Relaxed structures: amorphous Zn67W20In13 oxide

A learned potential made each cell by melting and quenching, and DFT then relaxed it at 0 K.

A cell of the glass, with its volume free (In6O60W8Zn27), relaxed in r2SCAN+rVV10:
101
Lattice="10.8914 0 0 0 10.8914 0 0 0 10.8914" pbc="T T T"
Zn 2.873 6.83 0.129
O 1.004 7.12 0.242
O 4.406 2.775 0.331
O 0.499 4.054 0.302
O 8.567 9.668 0.675
O 1.197 10.644 0.746
O 4.503 5.561 0.944
In 7.417 2.884 1.037
O 7.126 7.592 0.987
Zn 3.902 9.714 1.055
O 5.936 10.017 1.165
Zn 8.423 6.105 1.321
Zn 0.471 5.731 1.402
O 3.595 7.93 1.612
O 2.359 2.295 1.677
Zn 5.358 7.048 1.77
Zn 4.298 1.766 2.141
W 7.382 9.213 2.071
O 7.633 4.652 2.328
O 8.35 1.555 2.408
O 1.81 4.839 2.544
O 3.623 0.022 2.557
Zn 1.612 10.639 2.589
O 9.924 6.209 2.689
O 5.922 2.51 2.776
O 10.502 3.247 2.757
W 1.364 3.129 2.943
O 6.276 8.012 3.2
O 8.796 9.078 3.204
Zn 2.648 7.86 3.297
O 1.082 8.938 3.349
O 6.709 10.595 3.482
Zn 9.311 4.518 3.647
O 1.122 1.274 3.708
In 6.195 4.273 3.9
In 10.339 7.88 3.898
Zn 4.851 10.141 3.863
W 7.618 1.317 4.045
O 4.288 5.305 3.988
O 7.967 3.179 4.63
O 3.962 8.517 4.589
O 2.108 3.5 4.687
O 1.87 6.446 4.758
O 8.932 0.518 4.935
Zn 5.5 7.389 4.921
In 0.089 0.403 5.211
O 3.924 0.272 5.344
O 6.224 1.416 5.303
W 2.972 5.165 5.251
O 6.638 5.785 5.375
O 10.201 4.665 5.48
O 4.698 3.43 5.826
O 9.741 7.817 5.858
Zn 2.879 9.467 5.884
O 1.036 9.746 6.111
Zn 7.966 7.223 6.348
W 4.61 1.59 6.388
Zn 0.555 3.464 6.413
Zn 8.637 4.064 6.442
O 3.976 6.136 6.567
O 6.289 8.194 6.664
O 0.044 1.705 6.759
Zn 10.483 6.139 6.781
O 2.121 4.559 6.934
In 5.735 4.896 7.135
O 2.985 1.786 7.222
O 8.649 5.906 7.549
Zn 0.061 8.874 7.542
O 4.014 9.27 7.48
O 7.346 3.664 7.743
O 5.53 0.997 7.803
Zn 1.257 0.955 8.018
O 0.813 7.021 7.98
Zn 2.582 6.32 8.194
W 5.309 8.172 8.244
Zn 2.779 3.425 8.434
O 10.567 3.963 8.36
O 4.782 3.669 8.637
O 5.812 6.444 8.627
Zn 6.664 2.299 8.793
O 1.105 10.142 8.842
O 9.682 8.815 9.111
Zn 8.103 5.083 9.238
Zn 2.845 9.554 9.179
O 3.678 7.744 9.359
O 6.332 9.146 9.351
O 1.579 2.321 9.485
O 3.059 5.113 9.73
Zn 10.669 7.036 9.679
W 10.564 3.098 9.932
O 10.128 1.327 10.003
Zn 8.074 8.231 10.106
Zn 5.758 0.058 10.313
O 3.798 10.805 10.337
O 6.901 1.518 10.445
O 8.957 6.43 10.39
O 8.874 3.598 10.496
W 4.687 4.344 10.471
O 6.499 4.478 10.475
In 10.468 10.207 10.485
Zn 2.291 1.158 10.858

A cell of the glass, with its volume free (In6O60W8Zn27), relaxed in r2SCAN+rVV10:
101
Lattice="10.7014 0 0 0 10.7014 0 0 0 10.7014" pbc="T T T"
O 5.748 6.534 0.083
Zn 1.84 3.812 0.308
O 7.824 1.662 0.368
O 8.665 6.817 0.381
Zn 5.04 4.669 0.454
O 0.685 2.182 0.552
Zn 1.376 9.783 0.625
W 9.595 5.345 0.879
Zn 9.541 2.173 1.028
O 0.774 5.306 1.025
O 5.252 0.756 1.285
W 5.854 7.873 1.342
O 7.059 9.183 1.264
O 0.688 8.2 1.404
O 8.746 3.991 1.662
In 2.27 6.87 1.687
Zn 6.633 2.122 1.822
O 3.828 5.479 1.881
O 4.266 8.451 1.942
O 9.784 0.456 2.129
O 5.733 3.767 2.079
Zn 1.457 1.71 2.315
Zn 4.117 10.419 2.435
O 2.189 10.652 2.366
O 2.947 3.017 2.497
O 9.427 6.298 2.78
O 6.491 7.163 2.86
Zn 10.257 7.987 2.881
O 0.153 2.921 3.178
W 4.246 4.02 3.193
O 7.488 1.361 3.426
W 8.986 0.283 3.709
O 1.968 7.484 3.681
Zn 1.713 9.644 3.945
O 7.984 9.53 3.995
In 7.907 6.07 4.144
O 10.462 9.485 4.106
O 4.972 10.106 4.16
O 4.736 2.687 4.421
O 3.347 5.085 4.398
Zn 6.247 8.717 4.353
O 6.135 5.04 4.476
Zn 5.832 1.033 4.607
O 0.706 5.28 4.557
W 10.665 3.684 4.781
O 8.813 4.028 4.778
O 9.684 1.323 5.069
W 2.236 6.625 5.354
O 1.385 2.798 5.579
O 3.861 7.423 5.639
O 6.885 7.453 5.626
O 2.362 10.261 5.612
O 9.445 6.799 5.84
In 6.838 3.695 5.871
Zn 10.224 8.792 5.918
Zn 3.308 3.579 5.963
Zn 3.998 9.419 5.987
Zn 5.388 6.232 6.14
O 6.739 1.688 6.242
O 1.163 7.762 6.193
Zn 1.903 1.162 6.498
Zn 8.527 1.042 6.642
O 2.319 5.301 6.638
O 5.016 4.393 6.797
O 10.285 4.273 6.873
O 8.954 9.813 6.859
O 5.608 9.887 6.891
O 3.578 2.07 7.307
Zn 5.2 0.95 7.433
O 7.821 4.88 7.375
W 9.455 5.879 7.371
In 7.196 8.678 7.454
O 0.741 0.672 7.955
O 5.61 7.141 8.084
O 3.164 8.619 8.053
O 8.871 1.89 8.392
O 0.149 6.449 8.392
O 8.366 7.087 8.437
Zn 1.764 5.432 8.511
Zn 10.265 3.2 8.561
In 4.343 3.668 8.612
Zn 1.67 9.72 8.58
Zn 9.629 10.675 8.698
O 1.407 3.582 9.014
O 3.623 5.763 9.049
Zn 6.86 5.848 8.986
W 4.116 7.648 9.225
O 5.646 1.405 9.25
O 7.962 9.635 9.28
Zn 7.353 2.633 9.403
Zn 1.475 1.63 9.495
O 6.212 4.158 9.615
O 0.081 9.422 9.704
O 9.498 4.573 9.909
Zn 9.328 8.204 9.924
O 2.567 0.139 10.123
O 5.182 8.89 10.123
O 3.657 3.251 10.543
O 2.864 7.64 10.538
In 6.627 10.632 10.467
Zn 4.048 1.308 10.565

A cell of the glass, with its volume free (In6O60W8Zn27), relaxed in r2SCAN+rVV10:
101
Lattice="10.8787 0 0 0 10.8787 0 0 0 10.8787" pbc="T T T"
O 8.538 3.653 0.133
O 9.855 1.151 0.534
O 3.041 2.788 0.585
O 5.258 5.114 0.557
In 9.5 6.914 0.624
O 9.115 8.956 0.807
O 6.873 10.686 1.022
O 1.649 0.335 1.112
W 9.99 2.789 1.052
O 4.899 8.064 1.077
O 6.058 2.323 1.362
O 7.551 6.33 1.413
In 6.948 4.242 1.48
Zn 3.945 6.371 1.467
Zn 3.394 1.32 1.815
Zn 2.117 3.931 1.841
O 1.033 8.45 1.956
O 10.25 5.666 2.077
Zn 8.229 9.828 2.333
O 0.472 2.896 2.398
O 2.467 5.656 2.405
W 0.828 10.187 2.373
O 8.781 2.891 2.523
Zn 5.201 9.335 2.533
O 4.571 0.229 2.724
O 10.074 10.736 2.894
Zn 6.073 1.345 3.146
In 0.881 6.651 3.231
Zn 6.955 6.805 3.244
O 2.938 2.65 3.391
O 6.89 8.724 3.375
O 7.154 4.724 3.524
O 4.932 6.322 3.583
O 7.582 0.391 3.734
In 9.299 4.661 3.733
O 1.789 10.528 3.797
Zn 9.149 1.37 4.078
O 5.407 2.737 4.337
O 4.134 8.868 4.32
Zn 0.754 3.136 4.398
O 10.611 8.074 4.391
O 0.36 5.06 4.622
O 8.538 6.511 4.551
W 3.979 7.201 4.831
W 3.7 2.794 5.047
O 9.663 2.956 5.038
O 2.216 6.907 5.006
Zn 6.902 9.948 4.975
Zn 6.482 4.221 5.161
O 3.594 4.464 5.601
W 9.344 7.72 5.65
Zn 1.399 0.223 5.652
O 1.902 2.183 5.687
O 10.371 0.4 5.829
O 8.681 9.401 5.794
Zn 1.116 5.72 6.368
O 4.792 7.018 6.421
O 4.309 1.66 6.459
O 5.841 9.769 6.527
Zn 4.161 10.513 6.502
O 7.649 0.956 6.632
O 2.424 9.973 6.711
Zn 9.941 3.278 6.889
O 10.511 7.08 6.911
O 7.903 7.185 6.946
O 6.238 4.28 6.963
W 9.154 0.268 7.188
O 0.719 4.137 7.5
Zn 4.419 5.408 7.689
In 6.254 8.178 7.719
Zn 5.346 2.735 7.789
Zn 2.107 2.791 7.781
O 2.386 6.405 7.846
Zn 7.556 5.535 8.031
O 9.77 1.646 8.18
O 8.923 4.208 8.283
O 9.052 9.73 8.371
O 3.71 3.765 8.473
Zn 1.831 10.194 8.541
Zn 9.833 7.84 8.698
O 1.817 1.185 8.772
O 5.8 6.334 8.757
O 0.686 8.72 9.146
Zn 10.672 4.673 9.172
Zn 8.176 2.705 9.255
O 3.142 8.749 9.314
W 1.956 7.264 9.362
O 6.008 2.685 9.641
O 7.604 0.808 9.673
O 8.447 6.859 9.678
O 6.376 8.926 9.678
O 0.287 6.404 9.913
Zn 8.171 9.757 10.208
Zn 4.298 3.839 10.33
O 4.583 0.36 10.452
Zn 1.638 1.835 10.482
Zn 4.56 9.268 10.455
O 0.321 3.437 10.636
O 2.896 6.428 10.603
In 6.392 6.963 10.664
W 6.174 1.098 10.83

A cell of the glass, with its volume free (In4O61W9Zn28), relaxed in r2SCAN+rVV10:
102
Lattice="11.1612 0 0 0 11.1612 0 0 0 11.1612" pbc="T T T"
O 9.829 10.286 0.012
O 4.874 1.77 0.214
O 4.727 5.022 0.157
In 0.436 5.977 0.312
O 7.359 0.917 0.807
Zn 2.406 0.138 1.042
O 10.402 1.972 1.026
O 4.375 10.643 1.028
Zn 0.11 9.153 1.081
Zn 9.155 0.428 1.265
O 1.524 4.491 1.413
O 7.477 5.024 1.419
O 8.026 7.912 1.488
W 5.773 0.615 1.562
O 4.051 8.024 1.611
O 10.031 5.955 1.703
O 1.419 7.312 1.683
Zn 5.364 5.551 1.827
O 2.419 1.874 1.887
O 1.599 9.922 2.071
W 8.408 6.332 2.274
W 2.504 3.527 2.501
O 4.244 4.004 2.742
O 6.331 10.317 2.658
Zn 5.779 8.484 2.763
W 2.653 7.816 2.853
O 10.327 8.577 2.9
O 5.579 1.685 2.96
O 9.22 11.002 3.041
O 6.255 6.606 3.151
O 2.953 6.211 3.565
Zn 1.407 10.586 3.875
O 8.706 6.176 4.048
O 1.724 3.502 4.119
O 4.306 8.527 4.126
W 9.703 9.663 4.153
Zn 5.203 3.074 4.259
O 1.727 8.573 4.307
O 7.052 3.759 4.49
Zn 6.889 10.807 4.501
O 2.797 0.406 4.633
O 9.983 3.248 4.646
O 8.037 9.211 4.659
Zn 6.864 5.881 4.936
O 10.964 10.898 4.955
O 8.104 1.105 5.145
Zn 4.195 6.825 5.118
Zn 3.919 10.053 5.235
W 8.389 2.834 5.311
Zn 2.419 2.067 5.386
Zn 0.349 4.152 5.517
O 5.078 5.15 5.647
O 10.328 8.494 5.746
O 5.581 10.973 5.795
O 4.206 2.717 5.859
Zn 9.48 6.682 5.869
O 0.082 5.902 6.013
In 1.263 7.592 6.152
Zn 11.154 0.911 6.444
O 7.763 6.307 6.546
O 0.909 2.576 6.581
O 3.206 7.119 6.693
O 8.409 3.183 7.045
In 4.519 0.891 7.123
O 3.31 10.121 7.144
W 4.708 4.308 7.286
Zn 10.283 9.256 7.537
O 3.02 4.297 7.79
Zn 4.036 8.461 7.836
O 0.922 8.62 7.947
O 6.092 8.629 7.92
O 5.593 2.849 7.964
O 11.068 11.065 8.03
Zn 7.043 6.812 8.195
Zn 1.803 2.866 8.314
O 2.942 1.343 8.399
O 5.365 5.582 8.378
Zn 1.845 10.563 8.417
O 7.826 0.428 8.45
Zn 7.565 2.34 8.633
O 8.702 9.25 8.655
W 6.817 10.043 8.86
O 5.318 11.089 8.958
O 9.745 1.991 9.386
Zn 1.484 7.645 9.415
Zn 9.664 11.135 9.383
O 3.576 7.939 9.668
O 7.959 6.722 9.861
O 1.799 5.854 9.958
Zn 3.82 0.849 10.052
Zn 3.721 6.046 10.132
O 1.206 2.751 10.16
O 7.37 3.348 10.189
O 2.44 10.587 10.373
W 10.658 2.82 10.647
O 10.13 4.55 10.639
Zn 8.069 5.016 10.559
O 6.866 9.55 10.551
In 8.874 8.379 10.667
O 10.957 7.874 10.762
Zn 5.636 3.438 10.855
Zn 3.786 9.151 11.082
